Relaxed crystal structures

V2O5 (P4/nmm), relaxed in r2SCAN+U:
{"group": "P4/nmm", "origin": 2, "cell": {"a": 6.494, "c": 4.258}, "sites": [["V", "2a", 0.75, 0.25, 0], ["V", "2c", 0.25, 0.25, 0.1325], ["O", "2c", 0.25, 0.25, 0.7616], ["O", "8i", 0.25, 0.5328, 0.2271]]}

V3O7 (P21/m), relaxed in r2SCAN+U:
{"group": "P2_1/m", "cell": {"a": 8.46, "b": 3.578, "c": 9.397, "beta": 100.15}, "sites": [["V", "2e", 0.4318, 0.25, 0.8749], ["V", "2e", 0.0298, 0.25, 0.8801], ["V", "2e", 0.1293, 0.25, 0.5774], ["O", "2e", 0.2151, 0.25, 0.7815], ["O", "2e", 0.5344, 0.25, 0.7529], ["O", "2e", 0.8945, 0.25, 0.7418], ["O", "2e", 0.2827, 0.25, 0.5078], ["O", "2e", 0.5806, 0.25, 0.0618], ["O", "2e", 0.9302, 0.25, 0.0541], ["O", "2e", 0.9391, 0.25, 0.4208]]}

V3O7 (P63/m), relaxed in PBE+U:
{"group": "P6_3/m", "cell": {"a": 10.146, "c": 3.615}, "sites": [["V", "6h", 0.1236, 0.5081, 0.25], ["O", "2c", "1/3", "2/3", 0.25], ["O", "6h", 0.1417, 0.3624, 0.25], ["O", "6h", 0.5456, 0.0944, 0.25]]}

VO2 (P63/m), relaxed in r2SCAN+U:
{"group": "P6_3/m", "cell": {"a": 10.731, "c": 3.647}, "sites": [["V", "6h", 0.1269, 0.5657, 0.25], ["O", "6h", 0.5104, 0.7402, 0.25], ["O", "6h", 0.9273, 0.4258, 0.25]]}

VO2 (Cmcm), relaxed in r2SCAN+U:
{"group": "Cmcm", "cell": {"a": 11.367, "b": 15.881, "c": 3.653}, "sites": [["V", "4c", 0, 0.0747, 0.25], ["V", "8g", 0.1698, 0.2027, 0.25], ["O", "4c", 0, 0.1924, 0.25], ["O", "4c", 0, 0.9534, 0.25], ["O", "8g", 0.1733, 0.0983, 0.25], ["O", "8g", 0.1783, 0.7557, 0.25]]}

V3O7 (P21/m), relaxed in r2SCAN+U:
{"group": "P2_1/m", "cell": {"a": 9.618, "b": 3.605, "c": 9.724, "beta": 115.22}, "sites": [["V", "2e", 0.3664, 0.25, 0.989], ["V", "2e", 0.0139, 0.25, 0.8819], ["V", "2e", 0.8878, 0.25, 0.5293], ["O", "2e", 0.1797, 0.25, 0.8385], ["O", "2e", 0.8614, 0.25, 0.7032], ["O", "2e", 0.3353, 0.25, 0.1357], ["O", "2e", 0.7238, 0.25, 0.3959], ["O", "2e", 0.5874, 0.25, 0.0364], ["O", "2e", 0.9581, 0.25, 0.0511], ["O", "2e", 0.0446, 0.25, 0.4496]]}

V3O7 (P21/m), relaxed in r2SCAN+U:
{"group": "P2_1/m", "cell": {"a": 9.206, "b": 3.66, "c": 9.795, "beta": 118.88}, "sites": [["V", "2e", 0.0394, 0.25, 0.1329], ["V", "2e", 0.3613, 0.25, 0.3797], ["V", "2e", 0.8913, 0.25, 0.3647], ["O", "2e", 0.1786, 0.25, 0.3749], ["O", "2e", 0.29, 0.25, 0.1897], ["O", "2e", 0.8727, 0.25, 0.1725], ["O", "2e", 0.7081, 0.25, 0.3351], ["O", "2e", 0.0434, 0.25, 0.5905], ["O", "2e", 0.5763, 0.25, 0.5758], ["O", "2e", 0.9532, 0.25, 0.9123]]}

LuVO3 (Fddd), relaxed in r2SCAN+U:
{"group": "Fddd", "origin": 2, "cell": {"a": 6.614, "b": 8.731, "c": 17.38}, "sites": [["Lu", "16g", 0.125, 0.125, 0.8941], ["V", "16g", 0.125, 0.125, 0.7136], ["O", "16e", 0.8235, 0.125, 0.125], ["O", "32h", 0.6597, 0.3653, 0.0422]]}
